Relaxed structures: P6/mmm BaAg5(0001) on P6/mmm SrPd5(11-21)

5 cells of BaAg5(0001) on 3 of SrPd5(11-21), with [1-100] along [11-2-6]; the film is strained by +2.1% and −3.9% in the plane and +1.1% along its normal. The learned potential PET-MAD placed the film on the substrate, for up to three pairs of terminations. DFT then relaxed up to 6 Å on each side of the interface, with the rest of the substrate held and the rest of the film rigid, and the same atoms of each slab alone.

The interface (75 Ag, 15 Ba, 90 Pd and 18 Sr atoms), relaxed in r2SCAN+rVV10:
198
Lattice="-7.6352 6.9159 0 -5.5789 -13.8317 0 0 0 38.4" pbc="T T F"
Pd -8.307 -8.125 6.545
Pd -12.21 -4.756 6.544
Pd -5.26 -4.756 6.544
Pd -8.992 -1.209 6.545
Pd -2.043 -1.209 6.545
Pd -5.946 2.159 6.544
Pd -6.995 -10.595 6.616
Sr -11.98 -8.031 6.612
Sr -5.03 -8.031 6.612
Pd -9.62 -5.823 6.617
Pd -2.671 -5.823 6.617
Pd -7.681 -3.679 6.616
Sr -5.716 -1.115 6.612
Pd -3.356 1.093 6.617
Pd -8.366 3.237 6.616
Pd -9.464 -10.31 7.629
Pd -10.149 -3.394 7.629
Pd -3.2 -3.394 7.629
Pd -4.936 -10.239 8.778
Pd -7.358 -9.104 8.831
Pd -9.776 -7.908 8.776
Pd -11.145 -5.611 8.829
Pd -4.196 -5.611 8.829
Pd -5.621 -3.323 8.778
Pd -8.043 -2.188 8.831
Pd -1.093 -2.188 8.831
Pd -10.461 -0.992 8.776
Pd -3.511 -0.992 8.776
Pd -4.881 1.305 8.829
Pd -6.307 3.593 8.778
Sr -7.709 -5.606 8.92
Sr -8.395 1.31 8.92
Sr -1.445 1.31 8.92
Pd -5.236 -7.846 9.96
Pd -5.922 -0.93 9.96
Pd -6.607 5.986 9.96
Pd -6.28 -10.049 11.104
Pd -7.667 -7.744 11.104
Pd -10.098 -6.591 11.104
Pd -3.148 -6.591 11.104
Pd -12.529 -5.438 11.104
Pd -5.579 -5.438 11.104
Sr -10.44 -3.133 11.104
Pd -6.966 -3.133 11.104
Sr -3.491 -3.133 11.104
Pd -8.352 -0.828 11.104
Pd -1.403 -0.828 11.104
Pd -3.833 0.325 11.104
Pd -6.264 1.477 11.104
Pd -7.651 3.783 11.104
Sr -4.176 3.783 11.104
Pd -8.01 -5.335 12.252
Pd -8.695 1.581 12.252
Pd -1.745 1.581 12.252
Pd -5.236 -10.995 13.4
Pd -7.667 -9.842 13.4
Pd -9.054 -7.537 13.4
Sr -5.579 -7.537 13.4
Pd -10.44 -5.231 13.4
Pd -3.491 -5.231 13.4
Pd -5.922 -4.079 13.4
Pd -8.352 -2.926 13.4
Pd -1.403 -2.926 13.4
Pd -9.739 -0.621 13.4
Sr -6.264 -0.621 13.4
Pd -2.789 -0.621 13.4
Pd -4.176 1.684 13.4
Pd -6.607 2.837 13.4
Sr -6.95 6.295 13.4
Pd -10.103 -9.719 14.521
Pd -10.834 -2.792 14.523
Pd -3.85 -2.818 14.483
Sr -8.147 -5.201 15.405
Pd -4.233 -0.402 15.593
Sr -8.951 1.832 15.642
Sr -2.052 1.806 15.648
Pd -6.988 4.206 15.619
Pd -5.677 -9.693 15.694
Pd -8.017 -8.457 15.684
Pd -3.395 -7.273 15.749
Pd -10.421 -7.245 15.687
Pd -4.86 -5.036 15.685
Pd -6.301 -2.758 15.746
Pd -1.743 -1.524 15.674
Pd -5.551 1.9 15.707
Pd -11.7 -4.927 15.846
Pd -8.794 -1.902 15.93
Pd -6.74 -0.298 16.696
Pd -12.856 -7.203 16.818
Pd -5.911 -7.204 16.852
Sr -3.905 -2.691 17.55
Sr -10.352 -9.495 17.669
Pd -9.231 -4.018 17.849
Pd -8.341 -6.909 17.91
Pd -6.451 -4.754 17.932
Pd -8.244 4.4 17.946
Pd -7.131 -9.416 18.011
Sr -3.954 -9.15 18.023
Pd -9.16 -0.274 17.987
Pd -4.608 0.607 17.997
Pd -6.924 2.052 18
Pd -5.645 -11.749 18.064
Pd -3.869 -5.806 18.065
Pd -2.056 -0.233 18.06
Pd -10.835 -6.169 18.187
Pd -7.163 -2.273 18.39
Pd -2.702 2.146 18.876
Pd -9.224 2.237 19.202
Ag -13.069 -6.97 19.811
Ag -5.667 -6.122 20.125
Ag -8.487 -5.288 20.132
Ag -4.844 -1.12 20.143
Ag -7.547 -0.092 20.107
Ag -11.316 -4.557 20.236
Ag -9.277 -2.442 20.155
Ag -1.998 -1.97 20.229
Ag -7.563 -8.02 20.277
Ag -3.963 -3.967 20.317
Ag -5.49 1.7 20.282
Ag -6.853 4.111 20.252
Ag -6.349 -10.579 20.414
Ag -2.87 -6.785 20.411
Ag -9.426 -9.976 20.538
Ba -2.768 0.956 21.943
Ba -6.656 -3.186 22.082
Ba -10.388 -7.312 22.18
Ba -8.678 2.339 22.368
Ag -7.952 5.628 22.435
Ag -5.236 -12.054 22.49
Ag -7.196 -6.419 22.515
Ag -9.755 -4.076 22.48
Ag -3.561 -2.221 22.509
Ag -9.046 -0.942 22.515
Ag -6.03 0.072 22.516
Ag -7.761 -9.584 22.642
Ba -4.625 -8.75 22.567
Ag -4.24 -5.542 22.563
Ag -5.495 3.237 22.614
Ag -1.917 -1.791 24.748
Ag -5.598 -13.584 24.784
Ag -6.564 -10.85 24.813
Ag -9.423 -10.11 24.804
Ag -7.568 -7.999 24.848
Ag -2.805 -6.647 24.801
Ag -5.694 -5.933 24.845
Ag -8.512 -5.253 24.766
Ag -11.333 -4.611 24.787
Ag -3.805 -3.87 24.781
Ag -9.459 -2.513 24.804
Ag -4.753 -1.102 24.795
Ag -7.588 -0.436 24.806
Ag -5.721 1.638 24.831
Ag -6.721 4.432 24.814
Ag -5.291 -11.962 27.097
Ag -7.863 -9.63 27.097
Ba -4.697 -8.72 27.097
Ba -10.394 -7.337 27.097
Ag -7.229 -6.429 27.097
Ag -4.105 -5.481 27.097
Ag -9.802 -4.097 27.097
Ba -6.636 -3.188 27.097
Ag -3.471 -2.279 27.097
Ag -9.168 -0.896 27.097
Ag -6.043 0.052 27.097
Ba -2.877 0.962 27.097
Ba -8.574 2.345 27.097
Ag -5.409 3.253 27.097
Ag -7.981 5.585 27.097
Ag -5.608 -13.564 29.372
Ag -6.574 -10.792 29.432
Ag -9.426 -10.103 29.37
Ag -7.547 -8.031 29.372
Ag -2.815 -6.642 29.432
Ag -5.668 -5.953 29.37
Ag -8.512 -5.259 29.432
Ag -11.365 -4.57 29.37
Ag -3.788 -3.882 29.372
Ag -9.485 -2.499 29.372
Ag -1.909 -1.804 29.37
Ag -4.754 -1.11 29.432
Ag -7.606 -0.42 29.37
Ag -5.726 1.651 29.372
Ag -6.692 4.423 29.432
Ag -5.209 -12.029 31.679
Ag -7.95 -9.549 31.687
Ag -7.147 -6.496 31.679
Ag -4.191 -5.399 31.687
Ag -9.888 -4.016 31.687
Ag -3.388 -2.347 31.679
Ag -9.085 -0.964 31.679
Ag -6.13 0.133 31.687
Ag -5.327 3.186 31.679
Ag -8.068 5.666 31.687
Ba -4.7 -8.716 31.89
Ba -10.397 -7.332 31.89
Ba -6.639 -3.183 31.89
Ba -2.88 0.967 31.89
Ba -8.577 2.35 31.89

The strained slab of P6/mmm BaAg5(0001) alone (75 Ag and 15 Ba atoms), relaxed in r2SCAN+rVV10:
90
Lattice="-7.6352 6.9159 0 -5.5789 -13.8317 0 0 0 25.6" pbc="T T F"
Ag -5.615 -13.586 6.982
Ag -6.583 -10.819 7.024
Ag -9.432 -10.128 6.983
Ag -7.553 -8.053 6.982
Ag -2.825 -6.67 7.024
Ag -5.674 -5.978 6.983
Ag -8.522 -5.287 7.024
Ag -11.37 -4.595 6.983
Ag -3.795 -3.904 6.982
Ag -9.491 -2.52 6.982
Ag -1.915 -1.829 6.983
Ag -4.763 -1.137 7.024
Ag -7.612 -0.446 6.983
Ag -5.733 1.629 6.982
Ag -6.701 4.395 7.024
Ba -4.704 -8.745 9.044
Ba -10.401 -7.362 9.044
Ba -6.642 -3.212 9.044
Ba -2.883 0.937 9.044
Ba -8.58 2.321 9.044
Ag -5.293 -11.995 9.267
Ag -7.874 -9.645 9.266
Ag -7.231 -6.463 9.267
Ag -4.115 -5.496 9.266
Ag -9.812 -4.112 9.266
Ag -3.473 -2.313 9.267
Ag -9.17 -0.93 9.267
Ag -6.053 0.037 9.266
Ag -5.411 3.22 9.267
Ag -7.992 5.57 9.266
Ag -5.613 -13.587 11.533
Ag -6.582 -10.82 11.522
Ag -9.43 -10.128 11.531
Ag -7.551 -8.054 11.533
Ag -2.823 -6.67 11.522
Ag -5.672 -5.979 11.531
Ag -8.52 -5.287 11.522
Ag -11.369 -4.596 11.531
Ag -3.793 -3.904 11.533
Ag -9.489 -2.521 11.533
Ag -1.913 -1.829 11.531
Ag -4.761 -1.137 11.522
Ag -7.61 -0.446 11.531
Ag -5.731 1.628 11.533
Ag -6.7 4.395 11.522
Ag -5.294 -11.987 13.829
Ag -7.866 -9.655 13.829
Ba -4.701 -8.745 13.829
Ba -10.398 -7.362 13.829
Ag -7.233 -6.454 13.829
Ag -4.108 -5.506 13.829
Ag -9.805 -4.122 13.829
Ba -6.639 -3.213 13.829
Ag -3.474 -2.304 13.829
Ag -9.171 -0.921 13.829
Ag -6.046 0.027 13.829
Ba -2.88 0.937 13.829
Ba -8.577 2.32 13.829
Ag -5.412 3.228 13.829
Ag -7.984 5.56 13.829
Ag -5.612 -13.589 16.104
Ag -9.43 -10.128 16.102
Ag -7.55 -8.056 16.104
Ag -5.671 -5.978 16.102
Ag -11.368 -4.595 16.102
Ag -3.791 -3.907 16.104
Ag -9.488 -2.523 16.104
Ag -1.912 -1.829 16.102
Ag -7.609 -0.445 16.102
Ag -5.729 1.626 16.104
Ag -6.577 -10.817 16.164
Ag -2.818 -6.667 16.164
Ag -8.515 -5.284 16.164
Ag -4.757 -1.135 16.164
Ag -6.695 4.398 16.164
Ag -5.212 -12.054 18.411
Ag -7.953 -9.574 18.419
Ag -7.15 -6.521 18.411
Ag -4.195 -5.424 18.419
Ag -9.892 -4.041 18.419
Ag -3.392 -2.372 18.411
Ag -9.088 -0.989 18.411
Ag -6.133 0.108 18.419
Ag -5.33 3.161 18.411
Ag -8.071 5.641 18.419
Ba -4.704 -8.741 18.622
Ba -10.4 -7.357 18.622
Ba -6.642 -3.208 18.622
Ba -2.883 0.942 18.622
Ba -8.58 2.325 18.622

The interface (75 Ag, 15 Ba, 90 Pd and 18 Sr atoms), relaxed in r2SCAN+rVV10:
198
Lattice="-7.6352 6.9159 0 -5.5789 -13.8317 0 0 0 38.4" pbc="T T F"
Pd -8.307 -8.125 6.537
Pd -12.21 -4.756 6.535
Pd -5.26 -4.756 6.535
Pd -8.992 -1.209 6.537
Pd -2.043 -1.209 6.537
Pd -5.946 2.159 6.535
Pd -6.995 -10.595 6.608
Sr -11.98 -8.031 6.604
Sr -5.03 -8.031 6.604
Pd -9.62 -5.823 6.609
Pd -2.671 -5.823 6.609
Pd -7.681 -3.679 6.608
Sr -5.716 -1.115 6.604
Pd -3.356 1.093 6.609
Pd -8.366 3.237 6.608
Pd -9.464 -10.31 7.621
Pd -10.149 -3.394 7.621
Pd -3.2 -3.394 7.621
Pd -4.936 -10.239 8.77
Pd -7.358 -9.104 8.823
Pd -9.776 -7.908 8.768
Pd -11.145 -5.611 8.821
Pd -4.196 -5.611 8.821
Pd -5.621 -3.323 8.77
Pd -8.043 -2.188 8.823
Pd -1.093 -2.188 8.823
Pd -10.461 -0.992 8.768
Pd -3.511 -0.992 8.768
Pd -4.881 1.305 8.821
Pd -6.307 3.593 8.77
Sr -7.709 -5.606 8.912
Sr -8.395 1.31 8.912
Sr -1.445 1.31 8.912
Pd -5.236 -7.846 9.951
Pd -5.922 -0.93 9.951
Pd -6.607 5.986 9.951
Pd -6.28 -10.049 11.096
Pd -7.667 -7.744 11.096
Pd -10.098 -6.591 11.096
Pd -3.148 -6.591 11.096
Pd -12.529 -5.438 11.096
Pd -5.579 -5.438 11.096
Sr -10.44 -3.133 11.096
Pd -6.966 -3.133 11.096
Sr -3.491 -3.133 11.096
Pd -8.352 -0.828 11.096
Pd -1.403 -0.828 11.096
Pd -3.833 0.325 11.096
Pd -6.264 1.477 11.096
Pd -7.651 3.783 11.096
Sr -4.176 3.783 11.096
Pd -8.01 -5.335 12.244
Pd -8.695 1.581 12.244
Pd -1.745 1.581 12.244
Pd -5.236 -10.995 13.392
Pd -7.667 -9.842 13.392
Pd -9.054 -7.537 13.392
Sr -5.579 -7.537 13.392
Pd -10.44 -5.231 13.392
Pd -3.491 -5.231 13.392
Pd -5.922 -4.079 13.392
Pd -8.352 -2.926 13.392
Pd -1.403 -2.926 13.392
Pd -9.739 -0.621 13.392
Sr -6.264 -0.621 13.392
Pd -2.789 -0.621 13.392
Pd -4.176 1.684 13.392
Pd -6.607 2.837 13.392
Sr -6.95 6.295 13.392
Pd -10.798 -2.807 14.495
Pd -3.86 -2.778 14.484
Pd -4.559 4.112 14.49
Sr -8.914 1.758 15.5
Sr -1.985 1.79 15.544
Sr -8.224 -5.168 15.605
Pd -11.805 -5.111 15.645
Pd -6.377 -2.772 15.607
Pd -4.195 -0.251 15.557
Pd -5.546 -9.629 15.747
Pd -8.015 -8.613 15.739
Pd -10.407 -7.315 15.734
Pd -4.743 -4.964 15.749
Pd -8.716 -1.575 15.705
Pd -1.806 -1.52 15.738
Pd -5.609 1.948 15.718
Pd -7.087 4.185 15.668
Pd -3.499 -7.329 15.844
Pd -6.087 -7.082 16.686
Pd -6.612 -0.298 16.761
Pd -7.29 6.48 16.984
Sr -10.739 -2.958 17.586
Sr -4.29 -2.298 17.552
Sr -4.79 4.241 17.585
Pd -5.617 -11.69 17.778
Pd -3.005 -4.913 18.035
Pd -9.034 -0.128 18.011
Pd -4.556 0.9 18.02
Pd -8.764 4.058 17.979
Pd -8.507 -7.377 18.087
Pd -7.495 -2.416 18.061
Pd -7.087 1.978 18.083
Pd -10.842 -6.017 18.166
Pd -5.806 -4.82 18.207
Pd -2.016 -0.202 18.236
Pd -6.518 -9.198 18.268
Pd -8.111 -11.355 18.566
Pd -4.241 -7.294 18.552
Pd -8.441 -4.757 18.702
Ag -7.319 5.592 19.618
Ag -6.276 -0.403 19.769
Ag -8.849 1.896 20.158
Ag -10.311 -7.51 20.372
Ag -6.452 -3.308 20.387
Ag -8.186 -9.543 20.465
Ag -4.895 -9.124 20.463
Ag -4.159 -5.398 20.458
Ag -10.28 -4.504 20.536
Ag -3.356 0.737 20.462
Ba -5.758 -12.227 20.573
Ba -7.106 -6.581 20.595
Ba -2.982 -2.357 20.624
Ba -9.346 -1.275 20.642
Ba -5.75 2.872 20.659
Ag -6.635 5.812 22.49
Ag -6.503 -1.755 22.628
Ag -4.516 -7.32 22.689
Ag -2.623 -5.261 22.72
Ag -8.365 -3.906 22.677
Ag -7.521 0.905 22.686
Ag -2.857 2.413 22.71
Ag -6.494 -9.38 22.763
Ag -9.361 -8.679 22.805
Ag -10.292 -5.981 22.818
Ag -5.431 -4.442 22.78
Ag -11.307 -3.225 22.799
Ag -4.706 0.279 22.751
Ag -8.347 3.678 22.753
Ag -1.797 -0.328 22.865
Ag -8.047 -9.882 25.037
Ag -4.903 -8.881 25.023
Ag -10.676 -7.578 25.023
Ba -7.458 -6.619 25.013
Ag -4.26 -5.728 25.012
Ag -9.954 -4.314 25.028
Ag -6.837 -3.355 24.991
Ba -9.37 -1.099 25.037
Ag -6.228 -0.224 25.015
Ag -3.113 0.815 25.035
Ag -8.791 2.134 25.036
Ag -8.081 5.342 24.985
Ba -5.492 -12.145 25.06
Ba -3.655 -2.465 25.067
Ba -5.629 3.027 25.071
Ag -6.473 -9.39 27.316
Ag -9.316 -8.694 27.316
Ag -4.597 -7.318 27.317
Ag -10.294 -5.934 27.317
Ag -2.714 -5.241 27.316
Ag -5.557 -4.544 27.316
Ag -8.411 -3.858 27.316
Ag -11.254 -3.161 27.316
Ag -6.535 -1.785 27.317
Ag -1.798 -0.395 27.316
Ag -4.653 0.292 27.316
Ag -7.495 0.989 27.316
Ag -2.777 2.365 27.317
Ag -8.474 3.748 27.317
Ag -6.591 5.824 27.316
Ag -8.023 -9.869 29.588
Ag -4.918 -8.905 29.589
Ag -10.615 -7.522 29.589
Ag -4.264 -5.72 29.588
Ag -9.961 -4.336 29.588
Ag -6.857 -3.373 29.589
Ag -6.202 -0.187 29.588
Ag -3.098 0.777 29.589
Ag -8.795 2.16 29.589
Ag -8.14 5.346 29.588
Ba -5.502 -12.156 29.732
Ba -7.441 -6.623 29.732
Ba -3.682 -2.474 29.732
Ba -9.379 -1.091 29.732
Ba -5.62 3.059 29.732
Ag -9.325 -8.697 31.823
Ag -5.567 -4.548 31.823
Ag -11.264 -3.165 31.823
Ag -1.808 -0.398 31.823
Ag -7.505 0.985 31.823
Ag -6.478 -9.386 31.876
Ag -4.598 -7.313 31.874
Ag -10.295 -5.93 31.874
Ag -2.719 -5.237 31.876
Ag -8.416 -3.853 31.876
Ag -6.536 -1.78 31.874
Ag -4.657 0.296 31.876
Ag -2.778 2.369 31.874
Ag -8.475 3.752 31.874
Ag -6.596 5.829 31.876

The strained slab of P6/mmm BaAg5(0001) alone (75 Ag and 15 Ba atoms), relaxed in r2SCAN+rVV10:
90
Lattice="-7.6352 6.9159 0 -5.5789 -13.8317 0 0 0 25.6" pbc="T T F"
Ba -5.504 -12.15 6.861
Ba -7.439 -6.618 6.855
Ba -3.68 -2.469 6.856
Ba -9.377 -1.085 6.859
Ba -5.621 3.065 6.855
Ag -7.967 -9.932 7.209
Ag -4.976 -8.835 7.209
Ag -10.673 -7.451 7.209
Ag -4.206 -5.785 7.207
Ag -9.905 -4.403 7.208
Ag -6.913 -3.304 7.211
Ag -6.143 -0.251 7.207
Ag -3.159 0.846 7.209
Ag -8.853 2.228 7.21
Ag -8.084 5.282 7.208
Ag -9.319 -8.695 9.432
Ag -5.559 -4.545 9.432
Ag -11.257 -3.162 9.432
Ag -1.802 -0.396 9.432
Ag -7.498 0.988 9.432
Ag -6.47 -9.386 9.506
Ag -4.59 -7.311 9.513
Ag -10.287 -5.928 9.514
Ag -2.713 -5.236 9.506
Ag -8.409 -3.853 9.506
Ag -6.529 -1.778 9.513
Ag -4.651 0.296 9.507
Ag -2.77 2.37 9.512
Ag -8.467 3.754 9.513
Ag -6.589 5.829 9.506
Ba -5.501 -12.153 11.732
Ba -7.439 -6.62 11.73
Ba -3.681 -2.47 11.731
Ba -9.378 -1.088 11.731
Ba -5.619 3.062 11.731
Ag -8.049 -9.852 11.777
Ag -4.891 -8.924 11.776
Ag -10.588 -7.541 11.776
Ag -4.291 -5.702 11.777
Ag -9.988 -4.318 11.777
Ag -6.829 -3.391 11.776
Ag -6.23 -0.169 11.777
Ag -3.07 0.758 11.776
Ag -8.767 2.141 11.776
Ag -8.168 5.364 11.777
Ag -6.47 -9.389 14.069
Ag -9.313 -8.692 14.069
Ag -4.595 -7.316 14.07
Ag -10.291 -5.932 14.07
Ag -2.712 -5.239 14.069
Ag -5.554 -4.542 14.069
Ag -8.409 -3.856 14.069
Ag -11.251 -3.159 14.069
Ag -6.533 -1.783 14.07
Ag -1.796 -0.393 14.069
Ag -4.65 0.294 14.069
Ag -7.493 0.991 14.069
Ag -2.774 2.367 14.07
Ag -8.471 3.75 14.07
Ag -6.588 5.826 14.069
Ag -8.02 -9.867 16.341
Ag -4.916 -8.903 16.341
Ag -10.613 -7.52 16.341
Ag -4.261 -5.718 16.341
Ag -9.958 -4.334 16.341
Ag -6.854 -3.371 16.341
Ag -6.2 -0.185 16.341
Ag -3.095 0.779 16.341
Ag -8.792 2.162 16.341
Ag -8.138 5.348 16.341
Ba -5.5 -12.154 16.485
Ba -7.438 -6.622 16.485
Ba -3.679 -2.472 16.485
Ba -9.376 -1.089 16.485
Ba -5.618 3.061 16.485
Ag -6.475 -9.384 18.628
Ag -9.323 -8.695 18.576
Ag -4.595 -7.311 18.626
Ag -10.292 -5.928 18.626
Ag -2.716 -5.235 18.628
Ag -5.564 -4.546 18.576
Ag -8.413 -3.852 18.628
Ag -11.261 -3.163 18.576
Ag -6.534 -1.778 18.626
Ag -1.806 -0.396 18.576
Ag -4.655 0.298 18.628
Ag -7.503 0.987 18.576
Ag -2.775 2.371 18.626
Ag -8.472 3.754 18.626
Ag -6.593 5.831 18.628

The interface (75 Ag, 15 Ba, 90 Pd and 18 Sr atoms), relaxed in r2SCAN+rVV10:
198
Lattice="-7.6352 6.9159 0 -5.5789 -13.8317 0 0 0 40.32" pbc="T T F"
Pd -10.004 -3.528 7.098
Pd -3.054 -3.528 7.098
Pd -3.74 3.388 7.098
Sr -7.05 -12.492 8.024
Sr -7.736 -5.577 8.024
Sr -8.421 1.339 8.024
Pd -4.814 -10.243 8.107
Pd -7.299 -9.141 8.065
Pd -9.755 -8.026 8.104
Pd -11.102 -5.665 8.066
Pd -4.152 -5.665 8.066
Pd -5.5 -3.327 8.107
Pd -7.985 -2.225 8.065
Pd -1.035 -2.225 8.065
Pd -10.441 -1.11 8.104
Pd -3.491 -1.11 8.104
Pd -4.837 1.251 8.066
Pd -6.185 3.589 8.107
Pd -12.221 -7.812 9.152
Pd -5.272 -7.812 9.152
Pd -5.957 -0.896 9.152
Pd -7.691 -7.714 10.31
Pd -12.558 -5.415 10.311
Pd -5.608 -5.415 10.311
Pd -8.376 -0.798 10.31
Pd -1.426 -0.798 10.31
Pd -6.293 1.501 10.311
Sr -9.763 -10.039 10.377
Pd -6.283 -10.026 10.36
Pd -10.119 -6.591 10.36
Pd -3.169 -6.591 10.36
Sr -10.448 -3.123 10.377
Pd -6.968 -3.111 10.36
Sr -3.498 -3.123 10.377
Pd -3.855 0.325 10.36
Pd -7.654 3.805 10.36
Pd -8.007 -5.336 11.496
Pd -8.693 1.58 11.496
Pd -1.743 1.58 11.496
Pd -5.236 -10.995 12.627
Pd -7.667 -9.842 12.627
Pd -9.054 -7.537 12.627
Sr -5.579 -7.537 12.627
Pd -10.44 -5.231 12.627
Pd -3.491 -5.231 12.627
Pd -5.922 -4.079 12.627
Pd -8.352 -2.926 12.627
Pd -1.403 -2.926 12.627
Pd -9.739 -0.621 12.627
Sr -6.264 -0.621 12.627
Pd -2.789 -0.621 12.627
Pd -4.176 1.684 12.627
Pd -6.607 2.837 12.627
Sr -6.95 6.295 12.627
Pd -10.783 -2.823 13.775
Pd -3.833 -2.823 13.775
Pd -4.519 4.093 13.775
Pd -5.582 -9.647 14.928
Pd -8.001 -8.506 14.921
Pd -10.429 -7.324 14.93
Pd -3.496 -7.321 14.927
Pd -11.805 -5.027 14.922
Sr -8.306 -5.047 14.935
Pd -4.891 -5.024 14.917
Pd -6.27 -2.696 14.901
Pd -8.702 -1.564 14.885
Pd -1.749 -1.548 14.922
Pd -4.203 -0.413 14.902
Sr -2.058 1.84 14.937
Sr -8.994 1.855 14.908
Pd -5.561 1.898 14.894
Pd -6.96 4.204 14.922
Pd -12.889 -7.201 16.036
Pd -5.945 -7.209 16.033
Pd -6.674 -0.253 16.022
Sr -4.008 -2.669 16.977
Sr -10.297 -9.5 17.087
Sr -11.041 -2.638 17.104
Pd -5.507 -11.703 17.234
Pd -8.376 -7.192 17.229
Pd -3.851 -5.971 17.244
Pd -7.664 -2.496 17.168
Pd -9.197 -0.304 17.191
Pd -4.538 0.927 17.184
Pd -6.857 2.263 17.202
Pd -8.331 4.415 17.239
Pd -6.927 -9.485 17.26
Pd -10.707 -5.983 17.254
Pd -6.181 -4.699 17.292
Pd -2.194 -0.314 17.329
Pd -2.443 2.096 18.34
Pd -9.346 2.173 18.346
Pd -8.565 -4.693 18.388
Sr -12.922 -7.119 19.047
Sr -6.053 -7.149 19.057
Sr -7.106 0.127 19.115
Pd -6.107 -2.698 19.356
Pd -4.24 -0.643 19.365
Pd -4.824 2.407 19.437
Pd -4.163 -4.523 19.541
Pd -9.118 -2.352 19.459
Pd -2.161 -2.317 19.535
Pd -8.367 -9.273 19.557
Pd -2.86 -6.958 19.64
Pd -11.084 -4.602 19.558
Pd -7.255 3.535 19.645
Pd -6.001 -10.694 19.678
Pd -9.437 -6.817 19.675
Ba -2.968 0.722 21.436
Ba -7.237 -4.005 21.532
Ag -4.044 -2.613 21.549
Ba -9.234 2.082 21.635
Ba -4.264 -9.354 21.656
Ba -10.586 -8.641 21.68
Ag -4.546 -6.109 21.738
Ag -8.272 5.145 21.736
Ag -5.3 -12.464 21.796
Ag -7.595 -7.307 21.801
Ag -9.01 -1.098 21.798
Ag -6.095 -0.755 21.809
Ag -6.039 2.176 21.792
Ag -7.473 -10.165 21.899
Ag -10.071 -5.374 21.892
Ag -5.885 -6.675 24.038
Ag -4.099 -4.49 23.997
Ag -2.189 -2.378 23.998
Ag -0.189 -0.386 24.036
Ag -3.994 2.96 24.04
Ag -2.968 -7.251 24.078
Ag -9.599 -3.208 24.05
Ag -4.949 -1.806 24.139
Ag -5.881 0.909 24.144
Ag -6.962 3.681 24.081
Ag -6.684 -11.483 24.165
Ag -7.745 -8.747 24.206
Ag -8.7 -6.027 24.172
Ag -11.518 -5.25 24.199
Ag -7.736 -1.132 24.151
Ba -4.875 -9.413 26.343
Ba -10.572 -8.036 26.343
Ag -4.301 -6.142 26.344
Ba -6.793 -3.868 26.333
Ba -3.064 0.247 26.294
Ba -8.747 1.651 26.316
Ag -8.183 4.916 26.344
Ag -5.485 -12.693 26.412
Ag -8.055 -10.365 26.411
Ag -7.38 -7.107 26.415
Ag -9.937 -4.768 26.412
Ag -3.602 -3.022 26.368
Ag -9.358 -1.607 26.376
Ag -6.219 -0.634 26.431
Ag -5.574 2.566 26.373
Ag -6.745 -11.488 28.677
Ag -7.723 -8.729 28.678
Ag -2.986 -7.338 28.677
Ag -5.84 -6.652 28.677
Ag -8.683 -5.955 28.677
Ag -11.537 -5.269 28.677
Ag -3.965 -4.579 28.678
Ag -9.662 -3.196 28.678
Ag -2.082 -2.502 28.677
Ag -4.924 -1.806 28.677
Ag -7.779 -1.119 28.677
Ag -0.206 -0.43 28.678
Ag -5.903 0.954 28.678
Ag -4.02 3.03 28.677
Ag -6.863 3.727 28.677
Ag -5.452 -12.663 30.949
Ag -8.044 -10.316 30.949
Ag -7.39 -7.131 30.949
Ag -4.286 -6.167 30.949
Ag -9.983 -4.784 30.949
Ag -3.631 -2.981 30.949
Ag -9.328 -1.598 30.949
Ag -6.224 -0.634 30.949
Ag -5.57 2.552 30.949
Ag -8.162 4.899 30.949
Ba -4.87 -9.418 31.092
Ba -10.567 -8.035 31.092
Ba -6.808 -3.885 31.092
Ba -3.05 0.265 31.092
Ba -8.746 1.648 31.092
Ag -6.755 -11.492 33.184
Ag -7.724 -8.724 33.234
Ag -2.996 -7.342 33.184
Ag -5.845 -6.648 33.236
Ag -8.693 -5.959 33.184
Ag -11.542 -5.265 33.236
Ag -3.965 -4.574 33.234
Ag -9.662 -3.191 33.234
Ag -2.087 -2.498 33.236
Ag -4.934 -1.809 33.184
Ag -7.783 -1.115 33.236
Ag -0.207 -0.425 33.234
Ag -5.904 0.958 33.234
Ag -4.025 3.034 33.236
Ag -6.873 3.723 33.184
